Relaxed structures from a DFT study of CH3CH2CH2CH2 adsorbed on Si-terminated ZrSi2(021) (axes c < a < b)

They can include metastable forms and reference structures, such as a clean host or a free molecule. Learned potentials proposed many of the starting structures, and made any amorphous part.

A slab (C4H9Si36Zr18), relaxed in rev-vdW-DF2 with the first 30 atoms held:
67
Lattice="9.9472 0 0 -3.7619 9.2084 0 0 0 27.5" pbc="T T F"
Si 2.498 0.55 6
Si 4.559 3.619 6
Si 6.621 6.689 6
Si 7.399 1.712 6.352
Si -0.487 4.781 6.352
Si 1.575 7.851 6.352
Zr 9.669 0.187 7.045
Zr 1.783 3.256 7.045
Zr 3.845 6.326 7.045
Zr 4.782 1.242 7.301
Zr 6.844 4.311 7.301
Zr -1.041 7.381 7.301
Si -0.833 2.787 7.993
Si 1.229 5.856 7.993
Si 3.291 8.926 7.993
Si 2.007 0.879 8.345
Si 4.068 3.949 8.345
Si 6.13 7.018 8.345
Si 5.917 2.707 9.291
Si -1.969 5.777 9.291
Si 0.093 8.846 9.291
Si 8.756 0.8 9.642
Si 0.871 3.869 9.642
Si 2.932 6.939 9.642
Zr 3.141 2.345 10.335
Zr 5.202 5.414 10.335
Zr -2.683 8.484 10.335
Zr 6.14 0.33 10.591
Zr 8.202 3.4 10.591
Zr 0.316 6.469 10.591
Si 0.505 1.888 11.262
Si 2.577 4.961 11.27
Si 4.63 8.016 11.271
Si -0.397 9.177 11.647
Si 5.407 3.056 11.665
Si -2.484 6.115 11.662
Si 7.239 1.822 12.587
Si -0.647 4.886 12.584
Si 1.418 7.957 12.591
Si 2.285 2.955 13.013
Si 4.345 6.002 13
Si -3.571 9.048 13.001
Zr 4.587 1.384 13.643
Zr 6.638 4.452 13.648
Zr -1.245 7.503 13.63
Zr -0.383 2.484 13.822
Zr 1.686 5.554 13.856
Zr 3.742 8.621 13.861
Si 1.881 0.956 14.408
Si 3.918 4.099 14.536
Si 5.951 7.122 14.548
Si 7.041 1.947 14.925
Si -0.836 5.022 14.925
Si 1.212 8.088 14.927
H 0.047 2.073 15.975
C 0.988 1.449 16.062
H 0.591 0.495 16.452
H 3.808 1.391 16.604
H 2.114 3.177 16.729
C 1.855 2.174 17.107
H -1.284 8.568 17.26
C 3.138 1.435 17.488
C 2.918 0.023 18.023
H 1.242 2.33 18.015
H 3.68 2.041 18.234
H 0.107 8.774 18.336
H 2.242 0.029 18.892

A slab (C4H9Si36Zr18), relaxed in rev-vdW-DF2 with the first 30 atoms held:
67
Lattice="9.9472 0 0 -3.7619 9.2084 0 0 0 27.5" pbc="T T F"
Si 2.498 0.55 6
Si 4.559 3.619 6
Si 6.621 6.689 6
Si 7.399 1.712 6.352
Si -0.487 4.781 6.352
Si 1.575 7.851 6.352
Zr 9.669 0.187 7.045
Zr 1.783 3.256 7.045
Zr 3.845 6.326 7.045
Zr 4.782 1.242 7.301
Zr 6.844 4.311 7.301
Zr -1.041 7.381 7.301
Si -0.833 2.787 7.993
Si 1.229 5.856 7.993
Si 3.291 8.926 7.993
Si 2.007 0.879 8.345
Si 4.068 3.949 8.345
Si 6.13 7.018 8.345
Si 5.917 2.707 9.291
Si -1.969 5.777 9.291
Si 0.093 8.846 9.291
Si 8.756 0.8 9.642
Si 0.871 3.869 9.642
Si 2.932 6.939 9.642
Zr 3.141 2.345 10.335
Zr 5.202 5.414 10.335
Zr -2.683 8.484 10.335
Zr 6.14 0.33 10.591
Zr 8.202 3.4 10.591
Zr 0.316 6.469 10.591
Si 0.506 1.876 11.272
Si 2.567 4.957 11.261
Si 4.638 8.03 11.273
Si 5.426 3.037 11.646
Si -2.476 6.126 11.663
Si -0.422 9.184 11.663
Si 7.24 1.819 12.595
Si -0.644 4.891 12.585
Si 1.416 7.955 12.584
Si 2.254 2.909 12.997
Si 4.346 6.024 13.012
Si -3.541 9.071 13.002
Zr 4.578 1.363 13.631
Zr 6.652 4.457 13.634
Zr -1.247 7.521 13.648
Zr 1.679 5.553 13.822
Zr -0.381 2.482 13.861
Zr 3.747 8.625 13.862
Si 3.946 4.02 14.407
Si 1.828 0.984 14.547
Si 5.978 7.161 14.537
Si 7.034 1.958 14.935
Si -0.845 5.014 14.924
Si 1.227 8.09 14.925
C 3.039 4.504 16.045
H 2.153 5.21 15.97
H 2.572 3.567 16.396
H 4.501 5.973 16.691
C 3.945 5.122 17.121
H 4.702 4.372 17.414
H 2.467 6.393 18.046
C 3.172 5.6 18.355
H 1.621 4.055 18.459
H 3.886 6.077 19.046
C 2.416 4.49 19.084
H 3.096 3.673 19.374
H 1.94 4.87 19.999

A slab (C4H9Si36Zr18), relaxed in rev-vdW-DF2 with the first 30 atoms held:
67
Lattice="9.9472 0 0 -3.7619 9.2084 0 0 0 27.5" pbc="T T F"
Si 2.498 0.55 6
Si 4.559 3.619 6
Si 6.621 6.689 6
Si 7.399 1.712 6.352
Si -0.487 4.781 6.352
Si 1.575 7.851 6.352
Zr 9.669 0.187 7.045
Zr 1.783 3.256 7.045
Zr 3.845 6.326 7.045
Zr 4.782 1.242 7.301
Zr 6.844 4.311 7.301
Zr -1.041 7.381 7.301
Si -0.833 2.787 7.993
Si 1.229 5.856 7.993
Si 3.291 8.926 7.993
Si 2.007 0.879 8.345
Si 4.068 3.949 8.345
Si 6.13 7.018 8.345
Si 5.917 2.707 9.291
Si -1.969 5.777 9.291
Si 0.093 8.846 9.291
Si 8.756 0.8 9.642
Si 0.871 3.869 9.642
Si 2.932 6.939 9.642
Zr 3.141 2.345 10.335
Zr 5.202 5.414 10.335
Zr -2.683 8.484 10.335
Zr 6.14 0.33 10.591
Zr 8.202 3.4 10.591
Zr 0.316 6.469 10.591
Si 0.515 1.891 11.27
Si 2.568 4.947 11.271
Si 4.628 8.027 11.262
Si -2.459 6.107 11.646
Si 5.402 3.045 11.661
Si -0.416 9.194 11.665
Si 7.239 1.815 12.584
Si -0.645 4.888 12.593
Si 1.415 7.961 12.588
Si 2.283 2.936 12.995
Si 4.313 5.978 13.002
Si -3.539 9.094 13.014
Zr 4.577 1.383 13.647
Zr 6.64 4.432 13.63
Zr -1.237 7.524 13.643
Zr 3.74 8.621 13.824
Zr -0.375 2.485 13.855
Zr 1.679 5.551 13.861
Si 6.006 7.095 14.406
Si 1.862 1.034 14.527
Si 3.888 4.052 14.547
Si 7.05 1.951 14.924
Si -0.853 5.018 14.93
Si 1.215 8.086 14.928
H 4.141 8.13 15.985
C 5.135 7.595 16.07
H 4.828 6.63 16.515
H -2.052 7.558 16.53
H 0.014 0.198 16.612
C 5.984 8.416 17.052
C -2.649 7.751 17.446
H 2.183 0.366 17.946
H 7.102 6.753 17.879
H 5.385 8.61 17.962
C -1.821 8.602 18.403
H -0.874 8.106 18.663
H -2.369 8.797 19.338

A slab (C4H9Si36Zr18), relaxed in rev-vdW-DF2 with the first 30 atoms held:
67
Lattice="9.9472 0 0 -3.7619 9.2084 0 0 0 27.5" pbc="T T F"
Si 2.498 0.55 6
Si 4.559 3.619 6
Si 6.621 6.689 6
Si 7.399 1.712 6.352
Si -0.487 4.781 6.352
Si 1.575 7.851 6.352
Zr 9.669 0.187 7.045
Zr 1.783 3.256 7.045
Zr 3.845 6.326 7.045
Zr 4.782 1.242 7.301
Zr 6.844 4.311 7.301
Zr -1.041 7.381 7.301
Si -0.833 2.787 7.993
Si 1.229 5.856 7.993
Si 3.291 8.926 7.993
Si 2.007 0.879 8.345
Si 4.068 3.949 8.345
Si 6.13 7.018 8.345
Si 5.917 2.707 9.291
Si -1.969 5.777 9.291
Si 0.093 8.846 9.291
Si 8.756 0.8 9.642
Si 0.871 3.869 9.642
Si 2.932 6.939 9.642
Zr 3.141 2.345 10.335
Zr 5.202 5.414 10.335
Zr -2.683 8.484 10.335
Zr 6.14 0.33 10.591
Zr 8.202 3.4 10.591
Zr 0.316 6.469 10.591
Si 0.505 1.888 11.262
Si 2.577 4.961 11.27
Si 4.63 8.017 11.271
Si -0.397 9.177 11.646
Si 5.407 3.055 11.665
Si -2.484 6.115 11.661
Si 7.239 1.822 12.588
Si -0.646 4.885 12.584
Si 1.417 7.958 12.592
Si 2.285 2.955 13.014
Si 4.345 6.005 12.996
Si -3.572 9.047 13.002
Zr 4.587 1.385 13.643
Zr 6.639 4.452 13.647
Zr -1.245 7.502 13.63
Zr -0.383 2.482 13.824
Zr 1.686 5.555 13.855
Zr 3.741 8.621 13.861
Si 1.882 0.956 14.407
Si 3.923 4.103 14.529
Si 5.95 7.121 14.547
Si 7.039 1.947 14.927
Si -0.835 5.02 14.924
Si 1.209 8.087 14.93
H 0.022 2 15.985
C 1.011 1.454 16.071
H 0.694 0.49 16.509
H 3.769 1.389 16.541
H 2.092 3.253 16.623
C 1.864 2.264 17.059
C 3.17 1.582 17.455
H 2.96 0.583 17.881
H 1.264 2.46 17.967
H 4.257 3.39 17.974
C 4.002 2.417 18.422
H 4.942 1.909 18.683
H 3.452 2.61 19.356

A slab (C4H9Si36Zr18), relaxed in rev-vdW-DF2 with the first 30 atoms held:
67
Lattice="9.9472 0 0 -3.7619 9.2084 0 0 0 27.5" pbc="T T F"
Si 2.498 0.55 6
Si 4.559 3.619 6
Si 6.621 6.689 6
Si 7.399 1.712 6.352
Si -0.487 4.781 6.352
Si 1.575 7.851 6.352
Zr 9.669 0.187 7.045
Zr 1.783 3.256 7.045
Zr 3.845 6.326 7.045
Zr 4.782 1.242 7.301
Zr 6.844 4.311 7.301
Zr -1.041 7.381 7.301
Si -0.833 2.787 7.993
Si 1.229 5.856 7.993
Si 3.291 8.926 7.993
Si 2.007 0.879 8.345
Si 4.068 3.949 8.345
Si 6.13 7.018 8.345
Si 5.917 2.707 9.291
Si -1.969 5.777 9.291
Si 0.093 8.846 9.291
Si 8.756 0.8 9.642
Si 0.871 3.869 9.642
Si 2.932 6.939 9.642
Zr 3.141 2.345 10.335
Zr 5.202 5.414 10.335
Zr -2.683 8.484 10.335
Zr 6.14 0.33 10.591
Zr 8.202 3.4 10.591
Zr 0.316 6.469 10.591
Si 0.506 1.877 11.272
Si 2.567 4.957 11.26
Si 4.638 8.03 11.273
Si 5.426 3.037 11.646
Si -2.477 6.126 11.663
Si -0.422 9.184 11.662
Si 7.24 1.819 12.595
Si -0.645 4.891 12.585
Si 1.416 7.955 12.584
Si 2.254 2.909 12.997
Si 4.346 6.024 13.012
Si -3.541 9.071 13.001
Zr 4.578 1.363 13.632
Zr 6.651 4.457 13.634
Zr -1.247 7.521 13.648
Zr 1.679 5.553 13.822
Zr -0.382 2.482 13.861
Zr 3.747 8.625 13.862
Si 3.946 4.02 14.408
Si 1.828 0.984 14.547
Si 5.977 7.161 14.537
Si 7.034 1.958 14.934
Si -0.845 5.014 14.924
Si 1.226 8.09 14.925
C 3.036 4.507 16.044
H 2.147 5.21 15.965
H 2.57 3.571 16.398
H 4.513 5.966 16.679
C 3.938 5.133 17.119
H 4.679 4.378 17.437
H 2.474 6.451 17.996
C 3.156 5.649 18.332
H 1.57 4.141 18.436
H 3.869 6.124 19.026
C 2.363 4.569 19.067
H 3.02 3.744 19.384
H 1.88 4.977 19.966
